Relaxed surfaces of In2W3O12 (P213)

Miller indices refer to the conventional cell with roughly a = 11.1 Å. A slab's termination, or an adsorbate's site, needn't be the most stable one. Unless it was free, the lattice is the bulk crystal's, which may come from another functional.

A (110) slab (16 In, 96 O and 24 W atoms), relaxed in r2SCAN with the first 87 atoms held:
136
Lattice="11.0603 0 0 0 15.6416 0 0 0 33.1761" pbc="T T F"
O 7.68 1.624 11.628
O 2.583 5.228 11.789
O 8.155 6.904 11.865
O 8.911 9.703 11.886
W 2.529 11.11 12.135
W 9.649 13.897 12.1
In 0.947 3.91 12.171
O 5.38 5.791 12.243
O 10.233 2.752 12.449
O 0.828 10.669 12.353
W 8.531 2.535 12.89
O 5.816 15.335 12.946
O 10.992 5.605 12.986
O 9.491 12.365 12.974
O 7.756 4.111 13.098
O 10.107 15.178 13.245
In 7.05 6.06 13.511
In 10.113 10.392 13.511
O 3.304 11.318 13.711
O 10.775 8.385 13.817
O 6.484 8.086 13.974
O 1.57 3.373 14.144
W 10.527 6.697 14.301
O 8.435 1.645 14.427
W 6.064 14.852 14.635
O 8.81 6.441 14.692
O 8.478 10.009 14.829
O 7.78 14.46 14.89
O 5.096 13.411 14.979
O 5.964 5.378 15.191
O 0.068 11.206 15.206
In 9.541 0 15.272
W 6.942 9.232 15.256
O 5.68 10.464 15.391
O 0.15 1.267 15.54
O 5.598 0.525 15.726
W 1.412 2.499 15.676
O 0.434 6.353 15.741
In 4.01 11.731 15.66
O 2.25 12.913 16.041
O 10.626 13.961 15.953
O 2.947 1.722 16.103
O 3.28 5.29 16.239
W 0.533 12.521 16.297
O 2.905 10.086 16.504
W 4.997 5.034 16.631
O 7.1 8.358 16.788
O 0.954 3.645 16.958
O 5.245 3.346 17.115
O 8.834 0.413 17.22
In 4.583 1.339 17.421
In 1.52 5.672 17.421
O 4.576 12.194 17.686
O 2.226 7.62 17.834
O 5.462 6.126 17.946
W 3.001 9.196 18.042
O 0.286 12.038 17.985
O 3.961 15.008 17.958
O 4.703 8.979 18.483
O 6.358 1.062 18.579
O 10.91 5.94 18.688
W 8.059 0.621 18.796
In 6.477 7.821 18.76
W 4.118 13.476 18.832
O 3.381 2.028 19.045
O 2.625 4.827 19.066
O 8.113 6.503 19.143
O 2.149 10.107 19.303
O 7.68 9.445 19.449
O 2.583 13.049 19.61
O 8.911 1.882 19.707
O 8.155 14.725 19.686
W 9.649 6.076 19.92
W 2.529 3.289 19.956
In 0.947 11.731 19.992
O 5.38 13.612 20.064
O 0.828 2.849 20.173
O 10.233 10.573 20.27
W 8.531 10.356 20.71
O 9.491 4.544 20.794
O 5.816 7.514 20.767
O 10.992 13.426 20.807
O 7.756 11.932 20.919
O 10.107 7.357 21.066
In 10.113 2.571 21.331
In 7.05 13.88 21.331
O 3.304 3.498 21.532
O 5.438 13.048 7.288
O 3.216 2.176 8.258
O 2.936 13.373 8.558
W 4.68 12.865 8.798
O 4.754 11.105 9.233
O 9.345 8.08 9.583
W 3.33 1.954 9.938
In 4.665 9.066 9.86
O 4.098 7.002 9.95
O 5.492 13.983 9.97
O 4.357 3.987 10.14
In 1.803 14.124 10.095
O 2.506 0.326 10.201
O 6.628 8.847 10.222
O 5.002 1.365 10.4
O 1.961 2.83 10.796
O 10.965 13.823 10.849
W 8.264 8.384 10.878
W 4.136 5.518 11.007
In 6.39 15.629 11.005
O 3.323 9.758 11.289
O 2.689 12.67 11.269
O 8.134 14.368 11.295
O 10.631 0.574 21.652
O 1.571 11.11 21.877
O 6.299 0.059 22.028
O 2.315 8.301 22.053
W 10.439 14.489 22.141
O 8.464 9.459 22.227
O 8.204 2.276 22.38
W 6.111 7.206 22.517
O 8.703 14.117 22.551
O 7.849 6.854 22.912
W 1.658 9.648 22.947
O 0.046 3.405 22.974
W 6.82 1.432 23.117
O 5.155 5.766 23.057
In 9.688 7.805 23.089
In 4.093 4.09 23.373
O 5.618 8.578 23.391
O 5.428 2.58 23.457
O 0.326 14.198 23.527
O 11.053 9.193 23.599
O 10.829 6.182 23.811
W 0.532 4.601 24.204
O 2.374 4.604 24.276
O 2.726 9.977 24.269
O 7.335 0.779 24.598
O 11.001 4.086 25.713

A (210) slab (24 In, 144 O and 36 W atoms), relaxed in r2SCAN with the first 112 atoms held:
204
Lattice="11.0603 0 0 0 24.7315 0 0 0 31.2556" pbc="T T F"
O 0.828 6.778 11.72
W 2.529 7.265 11.653
W 3.001 13.474 11.706
O 5.598 20.819 11.713
O 0.15 21.582 11.771
O 8.113 10.571 11.898
In 6.477 11.942 11.952
O 4.703 13.129 12.055
W 10.527 2.394 12.312
O 4.576 16.431 12.316
W 1.412 22.708 12.29
O 6.484 3.815 12.442
O 10.775 4.148 12.387
O 2.947 21.835 12.449
W 9.649 9.92 12.501
O 8.81 2.027 12.603
O 0.286 16.188 12.55
O 5.964 0.861 12.74
In 10.113 6.149 12.731
O 9.491 8.19 12.845
O 7.68 13.265 13.119
O 8.834 20.24 13.095
O 3.304 6.964 13.214
O 2.149 13.939 13.19
O 3.961 19.015 13.464
O 0.434 1.612 13.57
In 4.583 21.056 13.578
O 3.28 0.446 13.706
O 5.816 11.017 13.759
W 4.118 17.285 13.808
O 8.478 5.369 13.86
O 5.245 23.056 13.922
O 0.954 23.39 13.868
W 4.997 0.08 13.997
W 6.942 4.496 14.02
O 10.107 10.774 13.993
O 10.233 14.076 14.254
In 0.947 15.262 14.357
O 2.583 16.634 14.411
O 5.68 5.622 14.538
O 0.068 6.386 14.597
W 8.531 13.73 14.604
O 6.358 20.426 14.589
W 8.059 19.939 14.656
In 1.52 0.434 14.948
O 5.38 17.024 15.02
O 8.155 18.199 15.014
O 5.096 8.549 15.079
O 7.1 3.183 15.197
In 4.01 6.74 15.194
W 6.064 10.024 15.208
O 7.78 9.572 15.327
O 7.756 15.16 15.3
O 3.381 21.196 15.337
O 2.905 4.912 15.475
O 5.462 0.699 15.59
O 10.992 16.613 15.666
O 8.435 12.4 15.781
O 2.25 7.74 15.929
O 8.911 20.848 15.919
O 2.226 2.152 15.956
W 0.533 7.288 16.048
In 9.541 10.572 16.062
O 1.57 14.129 16.059
O 10.91 0.288 16.235
O 10.626 8.763 16.177
O 2.625 23.844 16.242
In 7.05 16.878 16.307
W 2.529 22.104 16.6
W 3.001 3.582 16.652
O 5.598 10.926 16.659
O 0.15 11.69 16.717
O 0.828 21.617 16.667
O 8.113 0.678 16.845
In 6.477 2.05 16.899
O 4.703 3.236 17.001
W 1.412 12.816 17.236
O 4.576 6.539 17.263
W 10.527 17.233 17.258
O 10.775 18.987 17.333
W 9.649 0.027 17.447
O 2.947 11.943 17.395
O 6.484 18.654 17.388
O 0.286 6.295 17.497
O 8.81 16.866 17.549
O 5.964 15.7 17.686
In 10.113 20.988 17.677
O 9.491 23.029 17.792
O 8.834 10.348 18.041
O 7.68 3.373 18.066
O 2.149 4.047 18.136
O 3.304 21.803 18.161
O 3.961 9.122 18.41
In 4.583 11.163 18.525
O 0.434 16.451 18.516
O 5.816 1.124 18.705
O 3.28 15.285 18.653
W 4.118 7.392 18.755
O 0.954 13.497 18.814
O 8.478 20.208 18.807
O 10.107 0.881 18.939
O 5.245 13.164 18.868
W 4.997 14.918 18.944
W 6.942 19.335 18.966
O 10.233 4.183 19.201
In 0.947 5.37 19.303
O 2.583 6.741 19.357
W 8.531 3.838 19.55
O 6.358 10.534 19.535
O 5.68 20.461 19.485
O 0.068 21.225 19.543
W 8.059 10.047 19.602
O 4.502 10.296 6.736
O 5.075 1.618 7.342
O 4.176 7.543 7.618
W 3.929 9.336 8.023
O 7.831 23.496 7.971
O 9.067 5.254 8.249
O 7.924 14.538 8.21
O 3.97 4.031 8.348
O 2.127 9.736 8.362
W 4.24 2.263 8.671
In 4.583 5.927 8.717
O 2.638 1.394 8.846
O 10.429 24.348 8.75
O 5.735 21.014 8.899
O 5.348 15.382 9.275
O 6.463 5.714 9.4
W 8.777 23.783 9.351
In 0.991 0.49 9.53
O 4.802 9.743 9.463
W 6.943 14.501 9.614
W 8.147 5.073 9.675
O 11.037 16.2 9.733
O 5.065 18.455 9.983
O 5.272 2.093 10.11
O 8.111 3.321 10.059
O 6.72 12.708 10.114
In 1.542 10.355 10.154
W 6.039 19.955 10.205
In 4.114 16.64 10.257
O 7.809 19.579 10.279
O 8.996 22.25 10.261
O 7.974 0.291 10.372
O 3.369 6.387 10.354
O 2.9 14.796 10.57
O 0.002 1.866 10.695
O 2.282 17.5 10.757
O 2.183 12.068 10.948
O 7.763 15.333 10.884
O 8.96 5.991 10.982
W 0.526 17.144 11.038
O 10.713 18.736 11.054
In 9.508 20.387 11.115
O 1.606 23.993 11.052
O 10.861 10.154 11.202
In 7.049 1.967 11.302
O 2.57 9.015 11.373
O 8.1 8.297 19.883
In 1.519 15.345 19.954
O 5.331 7.158 20.054
In 3.978 21.656 20.14
W 6.056 0.169 20.217
O 7.136 18.05 20.204
O 5.182 23.308 20.202
O 7.713 5.245 20.308
O 3.43 11.321 20.274
O 2.233 1.979 20.372
O 7.812 24.544 20.499
O 5.532 15.446 20.561
O 8.43 2.516 20.685
O 8.899 10.925 20.901
O 2.444 17.021 20.884
In 9.644 0.672 20.998
O 3.466 19.793 20.995
O 2.279 22.465 20.976
O 1.19 4.604 21.141
In 7.072 6.957 21.102
O 10.802 15.219 21.146
W 0.509 22.088 21.05
O 2.581 13.991 21.197
O 10.595 23.589 21.273
O 5.507 1.112 21.523
W 1.413 2.811 21.641
W 2.617 12.239 21.581
In 6.521 16.822 21.726
O 10.332 7.569 21.792
O 0.933 11.598 21.856
W 3.247 18.261 21.905
O 10.878 1.93 21.981
O 8.168 15.918 22.409
O 0.204 21.03 22.357
In 10.113 11.385 22.538
O 4.899 17.695 22.505
W 9.77 15.049 22.585
O 7.657 7.576 22.894
O 9.5 13.281 22.908
O 2.394 2.774 23.045
O 3.537 12.058 23.006
W 9.46 7.976 23.233
O 2.301 18.547 23.285
O 9.706 9.769 23.637
O 10.605 15.694 23.914
O 10.033 7.016 24.52

A (201) slab (24 In, 144 O and 36 W atoms), relaxed in r2SCAN with the first 114 atoms held:
204
Lattice="11.0603 0 0 0 24.7315 0 0 0 31.9835" pbc="T T F"
In 4.01 0.68 11.848
O 2.25 1.921 11.836
O 7.756 17.372 11.827
In 4.583 6.217 11.858
O 8.113 11.66 11.859
O 8.834 5.274 11.961
O 5.68 24.124 11.994
W 8.531 15.811 12.128
W 0.533 1.631 12.202
W 10.527 20.205 12.15
O 2.625 10.046 12.316
W 6.942 22.912 12.255
O 8.81 20.087 12.603
W 9.649 11.501 12.732
O 3.961 4.515 12.992
O 6.358 6.32 13.045
O 5.816 13.133 13.08
O 1.57 17.003 13.053
O 3.381 7.384 13.182
O 2.905 24.118 13.169
W 8.059 5.97 13.39
O 10.107 13.079 13.413
O 5.964 19.236 13.412
O 4.576 1.76 13.624
W 2.529 8.868 13.647
O 0.434 20.334 13.625
O 8.911 7.455 13.856
O 8.435 15.453 13.868
O 0.286 1.706 13.957
O 0.828 8.519 13.992
O 9.491 10.324 14.045
O 7.1 22.568 13.985
W 4.118 3.338 14.305
O 3.28 19.484 14.434
O 8.155 4.793 14.721
W 6.064 13.208 14.835
W 1.412 16.658 14.782
W 4.997 19.365 14.887
W 3.001 23.76 14.909
O 0.15 15.446 15.043
O 3.304 9.564 15.076
O 2.583 3.179 15.178
In 10.113 8.622 15.179
O 7.78 12.918 15.201
In 9.541 14.159 15.189
O 2.226 22.199 15.21
O 5.38 3.857 15.431
O 2.947 16.056 15.434
In 1.52 20.219 15.435
O 4.703 23.693 15.396
O 5.598 14.801 15.454
O 5.096 11.951 15.617
O 0.954 18.15 15.636
O 2.149 0.291 15.818
O 5.462 20.816 15.789
O 5.245 17.916 15.88
In 0.947 2.05 15.958
In 6.477 22.682 16.026
O 10.775 6.815 16.104
O 10.992 3.915 16.194
O 7.68 24.441 16.166
O 6.484 6.581 16.347
O 10.626 12.781 16.367
In 7.05 4.512 16.549
O 8.478 8.676 16.55
O 0.068 9.931 16.529
O 10.233 1.039 16.587
O 10.91 20.875 16.552
O 7.756 2.533 16.773
In 4.01 10.572 16.794
O 2.25 11.814 16.782
In 4.583 16.11 16.805
O 8.113 21.553 16.805
O 5.68 9.285 16.94
O 8.834 15.167 16.907
W 8.531 0.972 17.074
W 10.527 5.366 17.097
W 0.533 11.523 17.149
W 6.942 8.073 17.201
O 2.625 19.938 17.263
O 8.81 5.248 17.549
W 9.649 21.393 17.678
O 3.961 14.408 17.938
O 1.57 2.164 17.999
O 6.358 16.212 17.991
O 5.816 23.026 18.026
O 2.905 9.279 18.116
O 3.381 17.277 18.128
W 8.059 15.863 18.337
O 5.964 4.397 18.358
O 10.107 22.971 18.36
O 0.434 5.495 18.572
O 4.576 11.653 18.57
W 2.529 18.761 18.593
O 8.435 0.614 18.814
O 8.911 17.347 18.802
O 7.1 7.729 18.931
O 0.286 11.598 18.903
O 0.828 18.412 18.939
O 9.491 20.216 18.992
W 4.118 13.231 19.252
O 3.28 4.645 19.381
W 1.412 1.819 19.729
O 8.155 14.686 19.667
W 4.997 4.526 19.833
W 6.064 23.101 19.781
W 3.001 8.921 19.856
O 0.15 0.608 19.989
O 3.304 19.457 20.022
O 2.583 13.072 20.124
In 10.113 18.514 20.125
O 7.78 22.81 20.148
In 9.541 24.052 20.136
O 2.226 7.36 20.157
O 2.98 23.175 7.63
O 4.119 18.082 7.889
O 1.889 6.944 8.138
O 3.018 14.037 8.052
O 5.437 3.207 8.301
O 5.821 8.972 8.316
O 0.422 23.861 8.95
W 2.266 23.398 9.17
O 3.323 9.769 9.415
W 4.123 17.719 9.554
O 7.951 3.334 9.729
W 1.35 6.835 9.745
W 3.048 13.974 9.749
O 4.208 15.965 9.732
O 10.971 5.665 9.778
W 5.05 9.399 9.777
W 6.091 3.345 9.866
O 2.338 21.909 10.038
O 2.141 12.431 10.123
O 3.206 24.641 10.115
O 2.486 18.13 10.24
In 9.594 4.327 10.305
O 0.9 8.499 10.304
O 4.703 13.505 10.364
O 5.527 18.61 10.366
In 10.226 23.469 10.423
O 5.591 4.913 10.548
In 1.668 10.475 10.491
O 5.875 10.852 10.465
O 1.799 15.12 10.481
O 2.699 6.211 10.725
O 5.416 2.035 10.882
O 5.156 8.008 10.919
In 1.032 16.902 11.041
O 10.664 21.587 11.048
In 6.413 12.735 11.121
O 7.695 14.516 11.229
O 10.592 2.797 11.3
O 10.917 18.728 11.268
O 6.522 21.398 11.43
O 8.447 23.527 11.458
O 10.913 11.001 11.589
O 10.21 15.96 11.576
In 6.945 19.299 11.63
O 0.09 24.703 11.782
O 5.62 0.028 20.201
In 1.415 5.432 20.354
O 4.679 8.772 20.407
O 5.383 13.73 20.394
O 2.917 1.204 20.526
O 0.992 3.333 20.553
O 5.386 6.004 20.715
O 5.062 21.934 20.683
O 2.165 10.215 20.754
O 5.133 3.145 20.936
In 6.562 7.829 20.942
In 0.883 11.997 20.862
O 10.686 16.724 21.065
O 10.946 22.697 21.101
O 8.229 18.521 21.258
O 0.061 19.818 21.435
O 7.329 9.611 21.502
O 0.345 13.879 21.518
In 7.198 14.257 21.493
In 4.696 1.262 21.56
O 11.057 6.122 21.617
O 10.233 11.227 21.619
O 8.016 6.601 21.744
O 6.43 16.232 21.679
In 4.064 20.404 21.679
O 8.737 0.091 21.869
O 7.868 2.823 21.946
O 7.671 12.3 21.861
W 0.561 21.386 22.117
W 8.578 10.757 22.234
W 10.58 15.332 22.207
W 6.88 17.897 22.238
O 5.44 19.067 22.205
O 9.738 8.766 22.251
O 2.421 21.398 22.254
W 9.653 7.013 22.429
O 8.853 14.962 22.569
W 7.796 1.333 22.814
O 5.952 0.87 23.033
O 0.291 15.76 23.667
O 10.967 21.525 23.682
O 7.419 17.787 23.846
O 8.548 10.694 23.931
O 9.649 6.65 24.094
O 8.511 1.557 24.353

A (201) slab (40 In, 240 O and 60 W atoms), relaxed in r2SCAN with the first 114 atoms held:
340
Lattice="11.0603 0 0 0 24.7315 0 0 0 41.8761" pbc="T T F"
O 7.756 2.533 16.773
In 4.01 10.572 16.794
O 2.25 11.814 16.782
In 4.583 16.11 16.805
O 8.113 21.553 16.805
O 5.68 9.285 16.94
O 8.834 15.167 16.907
W 8.531 0.972 17.074
W 10.527 5.366 17.097
W 0.533 11.523 17.149
W 6.942 8.073 17.201
O 2.625 19.938 17.263
O 8.81 5.248 17.549
W 9.649 21.393 17.678
O 3.961 14.408 17.938
O 1.57 2.164 17.999
O 6.358 16.212 17.991
O 5.816 23.026 18.026
O 2.905 9.279 18.116
O 3.381 17.277 18.128
W 8.059 15.863 18.337
O 5.964 4.397 18.358
O 10.107 22.971 18.36
O 0.434 5.495 18.572
O 4.576 11.653 18.57
W 2.529 18.761 18.593
O 8.435 0.614 18.814
O 8.911 17.347 18.802
O 7.1 7.729 18.931
O 0.286 11.598 18.903
O 0.828 18.412 18.939
O 9.491 20.216 18.992
W 4.118 13.231 19.252
O 3.28 4.645 19.381
W 1.412 1.819 19.729
O 8.155 14.686 19.667
W 4.997 4.526 19.833
W 6.064 23.101 19.781
W 3.001 8.921 19.856
O 0.15 0.608 19.989
O 3.304 19.457 20.022
O 2.583 13.072 20.124
In 10.113 18.514 20.125
O 7.78 22.81 20.148
In 9.541 24.052 20.136
O 2.226 7.36 20.157
O 4.703 8.854 20.342
O 2.947 1.217 20.38
In 1.52 5.381 20.381
O 5.38 13.749 20.377
O 5.598 24.693 20.401
O 0.954 3.312 20.582
O 5.096 21.843 20.563
O 5.462 5.977 20.735
O 5.245 3.078 20.826
O 2.149 10.183 20.764
In 0.947 11.942 20.904
In 6.477 7.843 20.972
O 7.68 9.602 21.112
O 10.992 13.808 21.141
O 10.775 16.708 21.05
O 6.484 16.474 21.294
O 10.626 22.673 21.313
O 10.91 6.036 21.499
O 10.233 10.931 21.534
In 7.05 14.405 21.495
O 8.478 18.569 21.496
O 0.068 19.823 21.475
O 7.756 12.426 21.72
In 4.01 20.465 21.74
O 2.25 21.707 21.728
In 4.583 1.271 21.751
O 8.113 6.714 21.752
O 8.834 0.328 21.854
O 5.68 19.178 21.887
W 8.531 10.865 22.02
W 10.527 15.259 22.043
W 6.942 17.966 22.147
W 0.533 21.416 22.095
O 2.625 5.099 22.209
O 8.81 15.14 22.496
W 9.649 6.554 22.624
O 6.358 1.373 22.937
O 1.57 12.057 22.945
O 3.961 24.3 22.884
O 5.816 8.187 22.973
O 3.381 2.438 23.074
O 2.905 19.171 23.062
W 8.059 1.024 23.283
O 10.107 8.133 23.306
O 5.964 14.29 23.304
W 2.529 3.922 23.539
O 0.434 15.388 23.518
O 4.576 21.545 23.516
O 8.911 2.509 23.748
O 8.435 10.507 23.76
O 0.286 21.491 23.85
O 0.828 3.573 23.885
O 9.491 5.377 23.938
O 7.1 17.621 23.877
W 4.118 23.123 24.198
O 3.28 14.538 24.327
O 8.155 24.578 24.613
W 6.064 8.262 24.727
W 1.412 11.712 24.675
W 4.997 14.419 24.78
W 3.001 18.813 24.802
O 0.15 10.5 24.936
O 3.304 4.618 24.969
In 10.113 3.676 25.071
O 7.78 7.971 25.094
In 9.541 9.213 25.082
O 2.226 17.252 25.103
O 2.583 22.964 25.071
O 4.205 17.815 7.839
O 2.007 6.888 8.114
O 2.954 14.171 8.085
O 5.53 3.238 8.212
O 6.136 9.173 8.526
O 3.027 21.749 8.975
O 0.608 23.473 9.133
O 3.464 9.666 9.408
W 4.116 17.539 9.518
O 10.882 5.802 9.618
O 7.975 3.477 9.727
W 1.322 6.87 9.668
W 3.204 13.882 9.742
W 6.131 3.351 9.8
O 4.337 15.811 9.827
W 5.154 9.318 9.916
W 2.234 22.979 9.861
O 2.307 12.317 10.008
O 0.886 8.559 10.136
O 4.901 13.279 10.085
O 2.42 17.872 10.088
O 3.351 24.371 10.158
In 9.599 4.468 10.36
O 5.37 18.56 10.391
In 1.812 10.412 10.462
O 5.452 4.808 10.552
O 5.564 1.92 10.731
O 2.539 6.229 10.81
O 5.2 7.779 10.844
O 2.068 14.882 10.802
In 10.59 23.143 10.898
O 5.788 10.64 10.969
O 10.174 21.123 11.007
O 7.706 14.3 11.066
In 1.107 16.632 11.085
O 10.856 3.078 11.221
In 6.442 12.578 11.181
O 10.241 15.697 11.249
O 10.945 18.385 11.308
O 6.755 21.178 11.44
O 1.598 22.34 11.409
O 0.044 11.04 11.52
O 7.736 17.142 11.479
O 8.629 23.419 11.578
O 0.036 0.237 11.745
In 4.224 0.661 11.736
In 6.845 19.053 11.664
O 2.395 1.932 11.816
In 4.424 6.142 11.836
O 8.287 11.681 11.785
W 8.576 15.623 11.861
O 5.776 23.875 11.903
O 8.806 5.412 11.995
W 0.67 1.838 12.166
W 10.353 19.792 12.18
W 7.088 22.746 12.216
O 2.698 9.882 12.322
W 9.824 11.507 12.65
O 8.685 19.446 12.693
O 3.872 4.44 13.013
O 6.26 6.239 13.093
O 5.783 13.126 13.11
O 1.539 16.917 13.133
O 3.05 24.181 13.146
W 7.969 6.03 13.445
O 3.444 7.298 13.363
O 10.228 13.066 13.411
O 5.86 19.065 13.476
O 4.7 1.722 13.557
O 8.571 15.385 13.628
O 0.273 20.195 13.6
W 2.551 8.781 13.706
O 0.385 2.066 13.891
O 8.741 7.552 13.927
O 9.648 10.312 13.948
O 0.835 8.418 13.993
O 7.196 22.507 13.966
W 4.185 3.263 14.29
O 3.213 19.407 14.468
O 8.179 4.831 14.741
W 6.061 13.231 14.856
W 1.391 16.637 14.87
W 4.924 19.349 14.945
W 3.008 23.741 14.852
O 2.23 22.153 15.039
O 3.267 9.566 15.121
In 10.113 8.63 15.169
O 7.785 12.944 15.188
In 9.542 14.147 15.151
O 0.135 15.435 15.161
O 2.718 3.033 15.259
O 5.464 3.845 15.364
O 5.619 14.847 15.436
In 1.474 20.218 15.4
O 4.683 23.688 15.44
O 2.938 16.037 15.488
O 2.047 0.222 15.729
O 5.107 11.99 15.669
O 0.928 18.151 15.683
O 5.425 20.859 15.721
In 0.972 2.055 15.96
O 5.214 17.976 16.016
In 6.476 22.693 16.014
O 10.755 6.814 16.1
O 11.018 3.919 16.202
O 7.677 24.443 16.16
O 6.491 6.583 16.338
O 10.614 12.773 16.368
O 10.225 1.052 16.549
O 0.07 9.929 16.528
O 10.909 20.894 16.54
In 7.055 4.519 16.554
O 8.478 8.691 16.565
O 5.6 9.856 25.349
O 2.948 11.094 25.311
In 1.525 15.266 25.322
O 4.695 18.733 25.327
O 5.379 23.623 25.336
O 5.084 7.013 25.508
O 0.961 13.202 25.538
O 5.488 15.867 25.674
O 2.147 20.074 25.716
O 5.225 12.971 25.776
O 10.744 1.81 25.86
In 6.502 17.73 25.916
In 0.946 21.824 25.862
O 7.577 19.563 26.147
O 6.458 1.634 26.193
O 10.637 7.796 26.207
O 10.955 23.658 26.155
O 8.468 3.748 26.388
O 0.089 4.939 26.44
O 10.213 20.828 26.436
O 10.994 15.94 26.512
In 7.004 24.299 26.476
O 8.248 16.752 26.617
O 5.665 4.35 26.715
In 4.011 5.638 26.725
O 2.254 6.841 26.688
In 4.583 11.155 26.707
O 8.797 10.219 26.755
O 7.76 22.364 26.837
W 10.454 0.436 26.931
W 6.921 3.148 27.006
W 0.531 6.554 27.02
W 8.538 20.776 27.024
O 2.649 14.955 27.135
O 8.743 0.378 27.408
W 9.716 16.522 27.586
O 4.117 9.473 27.928
O 6.365 11.367 27.883
O 3.211 12.233 27.949
O 1.666 22.01 27.91
O 5.915 17.719 27.985
O 3.041 4.4 28.248
W 8.081 11.005 28.17
O 10.23 18.063 28.319
O 5.803 24.322 28.276
O 0.33 0.721 28.4
W 2.439 13.755 28.431
O 4.698 6.719 28.465
O 8.974 12.488 28.513
O 7.069 2.869 28.743
O 8.58 20.335 28.73
O 0.253 6.659 28.766
O 0.73 13.546 28.783
O 9.402 15.345 28.863
O 3.155 0.339 29.183
W 4.294 8.279 29.226
O 8.228 9.903 29.554
W 6.2 17.948 29.71
W 1.558 21.77 29.66
W 4.823 24.725 29.696
O 3.276 14.373 29.881
W 3.046 4.162 30.015
In 9.955 13.644 30.04
O 0.246 20.641 29.973
O 2.756 8.104 30.091
O 7.925 17.853 30.06
In 9.754 19.124 30.14
O 5.566 19.549 30.131
In 1.315 0.733 30.212
O 3.099 21.098 30.298
O 2.206 2.644 30.397
O 5.574 8.745 30.356
O 1.224 23.338 30.436
O 7.128 22.177 30.467
O 5.415 1.4 30.568
O 4.711 4.088 30.627
In 0.911 7.207 30.695
O 5.326 16.707 30.655
In 6.637 3.153 30.791
O 2.176 5.485 30.81
O 0.258 9.146 30.907
O 4.644 23.393 30.869
O 10.73 12.006 31.032
In 5.06 21.374 30.978
O 7.598 4.903 31.074
O 8.07 13.556 31.066
O 0.034 17.865 31.145
O 10.982 14.977 31.324
In 7.342 9.373 31.414
O 10.9 1.225 31.485
In 4.068 15.317 31.516
O 6.417 11.227 31.74
O 8.881 20.145 31.718
O 7.95 1.913 31.788
O 10.431 6.506 31.791
O 7.837 7.468 31.868
O 9.867 3.975 32.049
W 10.685 10.468 31.96
W 7.764 21.538 32.015
W 8.734 5.903 32.134
O 2.445 16.309 32.149
W 0.601 16.435 32.077
W 6.852 12.915 32.208
O 5.352 13.983 32.258
W 9.646 2.247 32.358
O 8.994 10.119 32.469
O 6.139 21.044 32.743
O 8.557 22.768 32.901
O 0.606 10.612 33.35
O 0 16.547 33.665
O 8.484 5.614 33.791
O 7.537 12.898 33.762
O 9.735 1.97 34.037
